Relaxed surfaces of SrSn2Ir (Cmcm)

Miller indices refer to the conventional cell with roughly a = 4.4 Å, b = 11.3 Å, c = 7.5 Å. A slab's termination, or an adsorbate's site, needn't be the most stable one. Unless it was free, the lattice is the bulk crystal's, which may come from another functional.

A (010) slab with CO2H added as an adsorbate (CHIr8O2Sn16Sr8), relaxed in RPBE with the first 16 atoms held:
36
Lattice="-8.8589 0 0 -4.4294 -7.8259 0 0 0 25.8089" pbc="T T F"
Sr -8.859 -1.956 6.704
Sr -4.429 -1.956 6.704
Sn -11.074 -7.404 7.572
Sn -6.644 -7.404 7.572
Sn -11.074 -4.334 7.572
Sn -6.644 -4.334 7.572
Ir -8.859 -5.869 8.355
Ir -4.429 -5.869 8.355
Ir -6.644 -1.956 9.207
Ir -2.215 -1.956 9.207
Sn -8.859 -3.531 9.834
Sn -4.429 -3.531 9.834
Sn -8.859 -0.382 9.834
Sn -4.429 -0.382 9.834
Sr -11.074 -5.869 10.935
Sr -6.644 -5.869 10.935
Sr -2.215 -1.965 12.358
Sr -6.645 -1.95 12.358
Sn -8.859 -7.433 13.487
Sn -4.431 -7.433 13.486
Sn -8.859 -4.308 13.488
Sn -4.431 -4.308 13.487
Ir -11.074 -5.87 14.088
Ir -6.645 -5.87 14.118
Ir -8.859 -1.957 14.93
Ir -4.43 -1.957 14.93
Sn -6.645 -3.479 15.656
Sn -2.215 -3.521 15.694
Sn -6.644 -0.394 15.693
Sn -2.215 -0.436 15.655
Sr -8.802 -5.871 16.849
Sr -4.486 -5.871 16.849
O -7.78 -5.877 19.046
O -5.515 -5.877 19.04
C -6.646 -5.879 19.615
H -6.644 -5.887 20.727
